Relaxed structures from a DFT study of these cases:
- N on O's site near the interface of amorphous Al2O3 on amorphous InGaZnO4
- N on O's site with added H near the interface of amorphous Al2O3 on amorphous InGaZnO4

They can include metastable forms and reference structures, such as a clean host or a free molecule. Learned potentials proposed many of the starting structures, and made any amorphous part.

A periodic cell (Al52Ga20HIn20NO157Zn20, charge +2), relaxed in r2SCAN:
271
Lattice="11 0 0 0 11 0 0 0 25.6374" pbc="T T T"
O 7.576 9.479 0.233
O 0.281 9.915 0.244
Ga 8.293 3.755 0.3
In 2.581 3.952 0.505
Zn 6.94 0.249 0.671
Zn 3.55 0.541 0.68
O 5.709 7.186 0.669
Ga 5.697 5.3 1.088
O 8.979 5.318 1.111
In 3.58 7.508 1.077
O 1.395 7.718 1.147
In 9.415 9.082 1.057
O 5.855 3.232 1.178
In 10.965 6.139 1.182
O 3.844 5.385 1.337
O 9.103 2.701 1.618
Zn 0.015 2.891 1.644
O 3.357 9.806 1.588
O 0.419 0.97 1.741
O 3.107 2.204 1.652
Zn 1.48 9.643 1.836
O 0.948 4.469 2.197
O 5.842 0.284 2.359
O 9.665 7.538 2.547
O 8.81 10.608 2.455
Ga 5.8 2.119 2.573
O 6.408 5.546 2.877
Zn 8.468 5.81 2.971
Ga 10.387 0.294 3.084
O 4.315 7.686 3.09
Ga 2.866 2.02 3.446
Zn 8.875 2.863 3.524
O 0.419 9.725 3.5
In 4.298 9.87 3.472
O 1.062 6.692 3.749
O 7.167 2.1 3.823
O 4.616 2.683 3.913
Zn 4.999 4.693 3.982
Ga 1.353 4.843 3.998
Ga 10.759 7.98 3.982
In 7.391 10.912 4.106
O 2.953 0.357 4.164
O 9.386 4.538 4.261
Zn 2.89 7.1 4.26
In 6.066 7.319 4.272
O 1.64 2.978 4.371
O 10.115 1.459 4.484
O 6.039 9.384 4.476
O 3.223 5.17 4.606
O 7.963 6.876 4.984
Zn 1.641 10.197 5.013
O 2.974 8.82 5.111
O 8.773 10.016 5.446
Ga 5.768 2.414 5.498
O 6.198 4.236 5.552
Zn 0.187 2.911 5.712
O 10.69 8.12 5.795
O 0.885 4.861 5.93
O 6.693 0.915 5.955
In 8.314 4.981 5.958
O 5.098 6.797 6.108
In 9.791 0.492 6.433
In 2.841 4.048 6.437
O 4.207 2.335 6.623
In 8.692 8.204 6.581
Zn 0.299 6.489 6.714
O 0.851 10.729 6.706
In 3.931 8.286 6.887
Zn 2.763 0.902 7.107
O 9.836 2.53 7.097
O 1.581 2.494 7.21
O 4.213 10.396 7.238
Zn 5.719 5.354 7.319
O 9.428 6.268 7.385
O 1.776 7.628 7.553
In 6.448 10.78 7.63
O 7.492 4.373 7.796
O 7.051 8.759 7.753
Ga 0.809 9.235 7.813
O 8.524 0.358 8.139
O 4.079 4.491 8.116
In 8.141 2.497 8.509
Ga 4.47 2.614 8.566
O 10.137 8.99 8.592
O 6.14 1.806 8.664
In 0.323 2.847 8.869
Zn 8.625 5.439 9.028
O 4.202 8.314 9.013
Ga 3.956 10.229 9.116
O 3.363 1.088 9.152
O 5.973 6.096 9.21
O 1.988 9.667 9.255
Zn 2.271 7.475 9.467
In 6.315 8.118 9.615
O 0.211 0.928 9.717
O 9.505 3.712 9.668
O 5.776 10.312 9.761
O 1.7 3.901 9.996
In 9.47 10.883 9.965
Ga 4.666 5.189 10.106
Ga 10.008 7.856 10.104
O 8.346 7.008 10.211
O 0.517 6.878 10.335
O 4.56 3.342 10.375
Zn 1.84 0.153 10.473
Zn 6.199 1.149 10.557
O 8.137 1.425 10.568
O 3.257 6.349 10.692
Ga 2.894 3.014 11.146
H 3.057 9.044 11.122
O 9.78 9.316 11.274
In 1.131 5.277 11.573
N 3.029 9.876 11.712
O 2.144 1.485 11.764
In 9.169 2.784 11.757
Zn 7.584 6.238 11.95
O 5.503 5.72 11.954
Ga 4.329 7.142 12.031
O 5.678 8.454 11.973
O 5.265 1.192 12.206
O 10.928 3.651 12.295
O 8.148 4.506 12.407
Zn 4.863 10.327 12.387
O 2.836 4.253 12.502
O 10.101 1.049 12.784
Ga 0.895 1.316 13.09
O 8.206 7.786 13.139
Ga 9.738 8.944 13.078
Ga 2.172 9.227 13.328
Zn 4.377 4.697 13.438
O 3.241 7.53 13.393
O 0.493 8.303 13.403
O 0.551 5.635 13.596
Ga 5.971 1.957 13.68
O 7.814 2.163 13.754
Ga 6.616 8.463 13.75
O 5.898 3.765 14.024
O 6.179 10.215 14.043
O 1.411 10.813 14.006
Al 0.038 4.033 14.099
Al 7.748 4.053 14.07
O 1.009 2.58 14.351
Al 0.61 7.003 14.613
O 9.422 9.916 14.577
In 9.306 1.04 14.809
O 9.413 3.84 14.859
O 7.429 5.602 15.013
O 3.071 9.282 15.076
O 4.117 5.734 15.233
O 5.699 7.645 15.212
Al 3.633 7.566 15.279
O 5.305 1.452 15.374
O 10.174 7.236 15.583
O 1.975 6.809 15.659
Al 1.922 10.471 15.71
Al 6.157 10.93 15.674
O 3.077 3.445 15.822
Al 5.798 5.736 15.822
Al 8.612 6.494 16.041
Al 9.803 8.977 16.041
Al 1.407 2.563 16.097
O 0.657 4.316 16.064
Al 2.442 5.091 16.053
O 7.804 0.305 16.224
O 2.25 1.044 16.329
Al 4.588 2.774 16.408
O 8.169 8.25 16.362
O 0.419 9.686 16.394
O 10.519 1.899 16.452
Al 9.779 3.584 16.674
O 5.716 4.14 16.757
O 5.505 9.761 16.801
Al 6.503 8.245 16.949
O 8.041 2.817 17.23
O 8.895 5.16 17.195
O 3.928 7.683 17.266
O 6.62 6.419 17.362
Al 7.248 4.334 17.622
O 2.693 10.172 17.675
Al 7.877 1.158 17.777
O 2.492 5.254 17.827
O 4.287 1.967 17.934
Al 4.16 9.326 17.85
O 1.52 2.617 18.064
Al 0.946 9.601 18.105
Al 2.622 1.087 18.157
Al 2.723 6.904 18.336
O 10.292 3.532 18.494
O 6.465 0.545 18.648
Al 1.148 4.333 18.639
O 1.349 7.959 18.562
O 10.169 9.112 18.603
Al 10.87 1.814 18.666
O 6.738 8.52 18.725
O 0.86 0.235 18.84
O 9.308 0.835 18.757
O 0.096 5.761 18.917
Al 9.426 5.051 19.229
Al 7.183 6.803 19.154
O 7.447 4.757 19.33
O 8.926 6.844 19.349
Al 10.67 7.458 19.279
Al 5.108 1.536 19.475
O 4.531 9.361 19.631
Al 9.456 10.331 19.677
Al 6.366 9.988 19.801
O 3.321 0.911 19.888
O 3.451 6.758 19.941
O 1.872 4.264 20.339
O 5.935 6.404 20.357
O 0.433 1.942 20.461
O 5.98 2.818 20.461
O 7.972 10.207 20.53
Al 0.963 0.221 20.732
Al 4.833 7.783 20.747
Al 6.139 4.638 20.796
O 5.547 0.369 20.883
O 2.059 9.777 20.854
O 9.754 4.709 20.956
O 0.104 7.479 21.012
Al 3.751 10.501 20.951
Al 2.95 5.49 21.052
O 10.435 10.386 21.098
Al 1.304 3.017 21.483
O 6.184 8.798 21.464
O 4.368 4.59 21.642
Al 6.587 1.668 21.826
Al 0.043 5.769 21.835
Al 1.671 8.206 21.791
O 3.603 8.244 22.019
O 1.81 6.304 22.139
Al 7.578 9.626 22.151
O 8.256 2.346 22.257
O 7.175 4.865 22.306
Al 8.847 4.188 22.4
O 0.994 0.487 22.545
O 2.693 2.469 22.503
O 0.454 4.006 22.644
O 3.861 10.939 22.767
Al 4.141 3.385 22.927
Al 10.599 10.255 22.887
O 6.977 0.114 23.02
O 9.053 9.085 22.998
O 5.608 2.412 23.136
O 9.774 5.95 23.098
Al 2.467 0.868 23.316
O 0.759 8.868 23.281
O 5.016 6.439 23.624
Al 4.143 7.915 23.645
Al 6.575 5.767 23.719
Al 9.271 7.472 23.776
Al 5.34 10.833 23.753
Al 8.698 1.72 23.875
O 9.994 0.534 24.198
O 9.315 3.546 24.204
O 7.574 7.171 24.203
Al 0.103 3.942 24.339
O 5.356 9.127 24.263
O 4.059 3.487 24.695
O 2.821 8.043 24.77
O 2.15 0.539 24.976
Al 5.71 2.651 25.027
Al 1.042 8.396 25.021
O 6.7 4.615 25.104
O 5.2 0.818 25.24
O 7.509 1.962 25.195
O 0.999 5.154 25.226
O 10.268 7.661 25.24
Al 6.556 8.227 25.213
O 0.586 2.58 25.347
Al 0.444 0.747 25.505

A periodic cell (Al52Ga20HIn20NO157Zn20, charge +2), relaxed in r2SCAN:
271
Lattice="11 0 0 0 11 0 0 0 25.6374" pbc="T T T"
O 7.578 9.469 0.236
Ga 8.293 3.748 0.294
O 0.285 9.907 0.252
In 2.58 3.941 0.5
Zn 6.94 0.237 0.689
Zn 3.552 0.526 0.68
O 5.701 7.175 0.678
Ga 5.693 5.286 1.091
O 8.961 5.318 1.108
In 3.567 7.493 1.106
In 9.415 9.08 1.069
O 5.856 3.219 1.186
In 10.949 6.133 1.173
O 1.386 7.708 1.152
O 3.84 5.366 1.35
O 3.083 2.192 1.643
O 9.099 2.707 1.623
Zn 0.014 2.883 1.649
O 3.354 9.794 1.598
O 0.403 0.962 1.749
Zn 1.475 9.631 1.855
O 0.925 4.477 2.204
O 5.839 0.287 2.367
O 8.799 10.605 2.466
Ga 5.81 2.117 2.592
O 9.654 7.528 2.557
O 6.383 5.538 2.889
Zn 8.438 5.817 2.97
Ga 10.376 0.284 3.103
O 4.269 7.672 3.128
Ga 2.84 2.011 3.436
Zn 8.86 2.859 3.526
O 0.412 9.717 3.518
In 4.281 9.862 3.492
O 1.07 6.714 3.775
O 7.159 2.098 3.864
O 4.589 2.678 3.904
Zn 4.953 4.684 3.962
Ga 1.337 4.864 3.998
Ga 10.744 7.976 3.997
O 2.918 0.345 4.146
In 7.368 10.906 4.134
O 9.354 4.547 4.249
In 6.011 7.301 4.324
O 1.637 2.994 4.373
Zn 2.881 7.119 4.367
O 6.035 9.359 4.45
O 10.108 1.461 4.495
O 3.197 5.175 4.624
O 7.908 6.863 5.025
Zn 1.622 10.203 5.048
O 2.979 8.848 5.189
Ga 5.683 2.4 5.516
O 8.771 10.05 5.462
O 6.125 4.228 5.564
Zn 0.139 2.902 5.663
O 10.64 8.104 5.807
O 6.494 0.837 5.934
O 0.834 4.866 5.935
In 8.309 4.96 5.967
O 5.003 6.827 6.16
In 2.776 4.026 6.43
In 9.751 0.532 6.489
O 4.117 2.322 6.638
In 8.64 8.232 6.59
Zn 0.265 6.498 6.747
O 0.802 10.73 6.733
O 9.693 2.638 7.017
In 3.86 8.31 7.026
Zn 2.716 0.863 7.201
O 1.488 2.489 7.211
Zn 5.657 5.359 7.3
O 9.377 6.269 7.405
O 4.085 10.364 7.501
O 1.728 7.633 7.618
O 6.97 8.772 7.744
In 6.265 10.787 7.684
O 7.405 4.392 7.777
Ga 0.757 9.235 7.849
O 8.375 0.393 8.108
O 4.015 4.499 8.119
In 8.054 2.516 8.517
Ga 4.38 2.631 8.579
O 10.041 9.009 8.572
O 6.048 1.833 8.668
In 0.175 3.071 8.763
Zn 8.476 5.496 9.021
O 3.281 1.145 9.205
O 5.931 6.088 9.198
O 4.149 8.269 9.171
O 1.824 9.706 9.345
O 10.833 1.143 9.498
Ga 3.82 10.137 9.544
Zn 2.193 7.577 9.59
In 6.302 8.126 9.621
O 9.379 3.809 9.655
O 5.775 10.313 9.841
In 9.287 10.888 9.944
Zn 1.519 0.51 10.009
O 1.626 3.927 9.977
Ga 4.592 5.193 10.078
Ga 9.948 7.893 10.101
O 8.274 7.058 10.215
O 0.44 6.902 10.349
O 4.492 3.35 10.39
Zn 6.104 1.205 10.561
O 8.04 1.486 10.579
O 3.183 6.328 10.728
Ga 2.807 2.999 11.127
O 9.722 9.358 11.263
O 2.033 1.432 11.626
In 1.126 5.315 11.569
In 9.17 2.797 11.729
N 3.365 9.984 11.666
H 3.041 10.957 11.787
O 5.469 5.702 11.916
Zn 7.564 6.244 11.947
Ga 4.343 7.178 11.974
O 5.81 8.369 12.019
O 5.269 1.18 12.262
O 10.916 3.675 12.28
O 8.146 4.518 12.401
O 2.791 4.211 12.513
Zn 5.14 10.257 12.464
O 10.086 1.041 12.759
Ga 0.889 1.283 13.037
Ga 9.819 8.96 13.068
O 8.324 7.735 13.171
Ga 2.344 9.224 13.2
O 0.587 8.332 13.335
Zn 4.368 4.698 13.384
O 3.285 7.519 13.368
O 0.568 5.652 13.588
Ga 5.99 1.992 13.7
O 7.83 2.183 13.773
Ga 6.744 8.386 13.813
O 1.524 10.791 13.896
O 5.906 3.797 14.019
Al 0.07 4.039 14.087
Al 7.776 4.063 14.067
O 6.337 10.165 14.065
O 1.01 2.548 14.31
Al 0.673 7.045 14.569
O 9.485 9.915 14.581
In 9.328 1.038 14.796
O 9.441 3.863 14.851
O 7.458 5.603 15.011
O 3.156 9.285 15.034
O 4.141 5.723 15.213
O 5.738 7.617 15.222
Al 3.669 7.557 15.257
O 5.347 1.431 15.375
O 2.014 6.813 15.64
O 10.241 7.255 15.562
Al 1.972 10.457 15.623
Al 6.22 10.916 15.682
O 3.103 3.428 15.796
Al 5.818 5.716 15.81
O 0.696 4.302 16.023
Al 2.47 5.084 16.026
Al 8.689 6.482 15.992
Al 1.431 2.547 16.061
Al 9.848 8.977 16.058
O 7.856 0.306 16.233
O 2.265 1.021 16.29
O 8.2 8.222 16.329
O 0.49 9.68 16.344
O 10.541 1.899 16.431
Al 4.612 2.761 16.396
Al 9.803 3.583 16.662
O 5.744 4.121 16.741
O 5.559 9.74 16.793
Al 6.54 8.21 16.949
O 8.07 2.832 17.229
O 8.935 5.171 17.183
O 3.959 7.677 17.253
O 6.627 6.387 17.376
Al 7.273 4.359 17.61
O 2.747 10.174 17.667
Al 7.909 1.174 17.779
O 2.517 5.246 17.805
Al 4.205 9.316 17.837
O 4.308 1.953 17.916
O 1.549 2.603 18.037
Al 2.65 1.068 18.129
Al 1.001 9.602 18.056
Al 2.75 6.896 18.318
O 10.33 3.531 18.478
O 1.379 7.961 18.54
O 10.188 9.109 18.524
O 6.494 0.547 18.638
Al 1.181 4.321 18.625
Al 10.905 1.807 18.65
O 6.776 8.506 18.718
O 0.889 0.22 18.817
O 9.341 0.835 18.751
O 0.133 5.757 18.907
Al 9.46 5.05 19.218
Al 7.213 6.788 19.157
O 7.48 4.758 19.327
O 8.96 6.843 19.341
Al 10.704 7.458 19.251
Al 5.129 1.533 19.462
O 4.564 9.352 19.623
Al 9.486 10.314 19.644
Al 6.395 9.98 19.789
O 3.346 0.908 19.873
O 3.471 6.749 19.928
O 1.897 4.249 20.328
O 0.462 1.927 20.443
O 5.958 6.399 20.36
O 5.996 2.816 20.454
O 8.005 10.195 20.513
Al 0.993 0.204 20.711
Al 4.853 7.777 20.745
Al 6.158 4.633 20.795
O 2.097 9.768 20.849
O 5.573 0.366 20.871
O 9.774 4.703 20.946
Al 3.781 10.505 20.937
Al 2.967 5.482 21.042
O 0.131 7.481 20.989
O 10.47 10.351 21.066
Al 1.319 3.007 21.474
O 6.206 8.796 21.457
O 4.383 4.586 21.644
Al 6.598 1.665 21.822
Al 0.054 5.769 21.824
Al 1.694 8.199 21.784
O 3.622 8.215 22.023
O 1.82 6.292 22.126
Al 7.6 9.625 22.139
O 8.269 2.339 22.251
O 7.192 4.858 22.306
Al 8.866 4.181 22.393
O 1.008 0.474 22.526
O 2.705 2.458 22.5
O 0.461 3.992 22.637
O 3.88 10.932 22.758
Al 4.151 3.378 22.926
Al 10.618 10.244 22.867
O 6.992 0.107 23.015
O 9.07 9.077 22.986
O 5.619 2.406 23.134
O 9.787 5.953 23.085
Al 2.478 0.853 23.308
O 0.777 8.858 23.277
O 5.027 6.424 23.639
Al 6.588 5.754 23.721
Al 4.149 7.898 23.657
Al 9.277 7.468 23.774
Al 5.355 10.82 23.752
Al 8.705 1.707 23.871
O 10.007 0.525 24.185
O 9.322 3.542 24.2
O 7.582 7.161 24.21
Al 0.111 3.926 24.334
O 5.363 9.115 24.263
O 4.065 3.476 24.695
O 2.826 8.027 24.782
O 2.153 0.526 24.968
Al 5.716 2.639 25.03
Al 1.048 8.39 25.024
O 6.699 4.601 25.106
O 5.206 0.805 25.239
O 7.518 1.953 25.194
O 0.998 5.142 25.225
O 10.269 7.659 25.24
Al 6.558 8.213 25.221
O 0.588 2.569 25.352
Al 0.448 0.736 25.509

A periodic cell (Al52Ga20HIn20NO157Zn20, charge +2), relaxed in r2SCAN:
271
Lattice="11 0 0 0 11 0 0 0 25.6374" pbc="T T T"
O 7.576 9.478 0.233
Ga 8.282 3.752 0.3
O 0.283 9.917 0.256
In 2.572 3.949 0.495
Zn 6.932 0.244 0.676
Zn 3.541 0.539 0.669
O 5.699 7.185 0.674
Ga 5.688 5.294 1.081
O 8.959 5.322 1.106
In 3.561 7.5 1.095
O 1.383 7.719 1.148
In 9.415 9.092 1.066
O 5.859 3.221 1.181
In 10.947 6.143 1.169
O 3.836 5.373 1.337
O 3.077 2.203 1.633
O 9.085 2.708 1.628
O 3.351 9.803 1.573
Zn 0.002 2.89 1.654
O 0.397 0.97 1.755
Zn 1.475 9.641 1.862
O 0.915 4.484 2.202
O 5.84 0.289 2.356
O 9.666 7.537 2.543
O 8.809 10.603 2.479
Ga 5.81 2.118 2.586
O 6.377 5.54 2.875
Zn 8.444 5.821 2.968
Ga 10.386 0.283 3.119
O 4.257 7.692 3.11
Ga 2.838 2.019 3.428
Zn 8.859 2.846 3.533
O 0.433 9.727 3.539
In 4.285 9.877 3.461
O 1.079 6.725 3.768
O 7.153 2.088 3.869
O 4.589 2.677 3.893
Zn 4.947 4.686 3.957
Ga 1.333 4.875 3.994
Ga 10.753 7.984 3.985
O 2.909 0.344 4.109
In 7.373 10.905 4.137
O 9.351 4.536 4.248
In 6.017 7.308 4.269
O 1.64 3.003 4.37
Zn 2.884 7.136 4.367
O 6.029 9.367 4.44
O 10.109 1.454 4.516
O 3.193 5.188 4.611
O 7.92 6.87 4.965
Zn 1.644 10.238 5.087
O 3.001 8.874 5.197
Ga 5.7 2.394 5.503
O 6.136 4.226 5.534
O 8.781 10.045 5.453
Zn 0.134 2.892 5.667
O 10.625 8.085 5.791
O 0.817 4.865 5.927
In 8.273 4.975 5.938
O 6.508 0.826 5.95
O 5.05 6.846 6.117
In 2.77 4.014 6.4
In 9.773 0.486 6.517
O 4.141 2.324 6.622
In 8.632 8.225 6.551
Zn 0.23 6.492 6.732
O 0.817 10.707 6.784
In 3.927 8.344 6.98
O 9.74 2.568 7.072
O 1.485 2.477 7.19
Zn 2.746 0.927 7.344
Zn 5.641 5.379 7.288
O 9.327 6.278 7.401
O 1.735 7.631 7.605
O 7.412 4.34 7.735
O 6.97 8.789 7.702
O 4.045 10.399 7.657
In 6.269 10.807 7.721
Ga 0.817 9.243 7.93
O 4 4.558 8.042
O 8.422 0.351 8.168
In 8.073 2.489 8.504
Ga 4.458 2.768 8.529
O 6.058 1.821 8.638
O 10.114 9.002 8.63
In 0.2 3.012 8.791
Zn 8.403 5.487 9.02
O 4.253 8.099 9.068
O 6.081 6.037 9.207
O 3.25 1.497 9.316
O 1.924 9.703 9.414
Zn 2.218 7.291 9.461
In 6.412 8.095 9.584
Ga 3.866 9.868 9.62
O 10.94 1.134 9.677
O 9.37 3.801 9.663
O 5.765 10.271 9.869
O 1.647 3.876 9.99
In 9.338 10.923 10.043
Zn 1.662 0.462 10.137
Ga 10.018 7.869 10.133
O 8.324 7.073 10.235
Ga 4.773 5.274 10.254
O 4.695 3.438 10.372
O 0.473 6.818 10.372
Zn 6.042 1.248 10.536
O 7.993 1.491 10.574
O 3.215 6.277 10.729
Ga 2.969 2.885 10.961
O 9.777 9.335 11.298
In 1.24 5.226 11.586
N 3.536 9.387 11.626
O 2.155 1.394 11.743
In 9.047 2.875 11.703
Ga 4.24 7.463 11.884
O 5.465 5.933 11.959
Zn 7.548 6.337 11.996
O 5.943 8.447 12.057
O 5.218 1.17 12.251
O 10.937 3.532 12.306
O 2.878 4.09 12.432
O 8.155 4.602 12.425
Zn 5.169 10.266 12.397
O 10 1.014 12.68
Ga 0.666 1.755 12.701
Ga 9.833 8.986 13.101
O 8.354 7.763 13.245
Ga 2.389 9.108 13.22
Zn 4.346 4.841 13.35
O 3.288 7.355 13.435
O 0.617 8.368 13.409
H 2.394 0.475 13.588
O 0.537 5.622 13.556
Ga 5.937 2.034 13.675
O 7.792 2.21 13.739
Ga 6.759 8.428 13.861
O 1.7 10.848 13.854
O 5.873 3.842 13.974
Al 7.74 4.084 14.063
O 6.327 10.199 14.084
Al 0.05 4.04 14.164
O 0.918 2.475 14.339
Al 0.675 7.008 14.574
O 9.532 9.954 14.611
In 9.334 1.075 14.769
O 9.409 3.829 14.871
O 7.461 5.607 15.026
O 3.185 9.239 15.023
O 5.744 7.611 15.244
O 4.142 5.694 15.279
Al 3.679 7.505 15.278
O 5.324 1.452 15.359
O 10.243 7.248 15.566
O 2.001 6.783 15.662
Al 2.053 10.407 15.707
Al 6.213 10.948 15.686
O 3.077 3.408 15.794
Al 5.826 5.709 15.824
O 0.685 4.298 16
Al 2.474 5.064 16.049
Al 8.685 6.489 16.007
Al 1.411 2.523 16.064
Al 9.868 8.978 16.077
O 7.852 0.347 16.218
O 2.277 1.014 16.284
O 8.206 8.236 16.331
O 0.528 9.662 16.329
Al 4.601 2.772 16.392
O 10.531 1.894 16.479
Al 9.77 3.568 16.692
O 5.75 4.113 16.748
O 5.558 9.75 16.792
Al 6.543 8.216 16.948
O 8.933 5.172 17.193
O 8.066 2.838 17.264
O 3.957 7.664 17.267
O 6.638 6.387 17.386
Al 7.266 4.366 17.629
O 2.755 10.154 17.622
Al 7.909 1.172 17.782
O 2.508 5.229 17.823
Al 4.217 9.302 17.844
O 4.309 1.956 17.913
O 1.548 2.603 18.03
Al 2.652 1.08 18.129
Al 1 9.593 18.058
Al 2.745 6.884 18.329
O 10.332 3.533 18.491
O 1.38 7.96 18.55
O 10.186 9.109 18.495
O 6.493 0.543 18.637
Al 10.898 1.798 18.625
Al 1.169 4.314 18.646
O 6.767 8.51 18.717
O 0.905 0.216 18.799
O 9.339 0.822 18.751
O 0.129 5.759 18.906
Al 9.458 5.057 19.225
Al 7.211 6.794 19.166
O 7.48 4.765 19.341
O 8.958 6.854 19.343
Al 10.703 7.455 19.256
Al 5.131 1.532 19.459
O 4.556 9.351 19.624
Al 9.478 10.302 19.638
Al 6.389 9.979 19.794
O 3.348 0.898 19.86
O 3.464 6.744 19.939
O 1.886 4.246 20.34
O 0.461 1.922 20.424
O 5.952 6.401 20.362
O 5.995 2.817 20.45
O 8.002 10.188 20.512
Al 0.989 0.204 20.7
Al 6.154 4.634 20.799
Al 4.846 7.773 20.751
O 2.091 9.77 20.841
O 5.569 0.366 20.869
O 9.774 4.711 20.949
Al 3.776 10.501 20.939
O 0.128 7.485 20.991
Al 2.959 5.478 21.053
O 10.47 10.342 21.052
Al 1.302 2.998 21.478
O 6.199 8.798 21.454
O 4.38 4.582 21.642
Al 6.598 1.668 21.821
Al 0.052 5.775 21.828
Al 1.687 8.2 21.785
O 3.614 8.228 22.021
O 1.816 6.291 22.137
Al 7.593 9.624 22.14
O 8.268 2.343 22.25
O 7.19 4.861 22.307
Al 8.865 4.188 22.395
O 0.998 0.483 22.513
O 2.698 2.458 22.495
O 0.447 3.984 22.641
O 3.871 10.937 22.754
Al 4.145 3.375 22.924
Al 10.613 10.249 22.86
O 6.985 0.109 23.01
O 9.067 9.082 22.982
O 5.615 2.407 23.13
O 9.785 5.955 23.09
Al 2.467 0.855 23.302
O 0.774 8.87 23.276
O 5.024 6.433 23.623
Al 6.583 5.762 23.718
Al 4.145 7.904 23.653
Al 5.348 10.826 23.747
Al 9.275 7.473 23.773
Al 8.705 1.716 23.871
O 10.004 0.529 24.181
O 9.312 3.548 24.204
O 7.579 7.17 24.205
Al 0.1 3.931 24.338
O 5.36 9.122 24.259
O 4.06 3.479 24.691
O 2.821 8.032 24.774
O 2.14 0.535 24.96
Al 5.711 2.643 25.026
Al 1.044 8.402 25.023
O 6.692 4.609 25.102
O 5.198 0.812 25.232
O 7.512 1.955 25.189
O 0.993 5.149 25.221
O 10.267 7.669 25.235
Al 6.555 8.222 25.218
O 0.575 2.576 25.357
Al 0.44 0.743 25.513
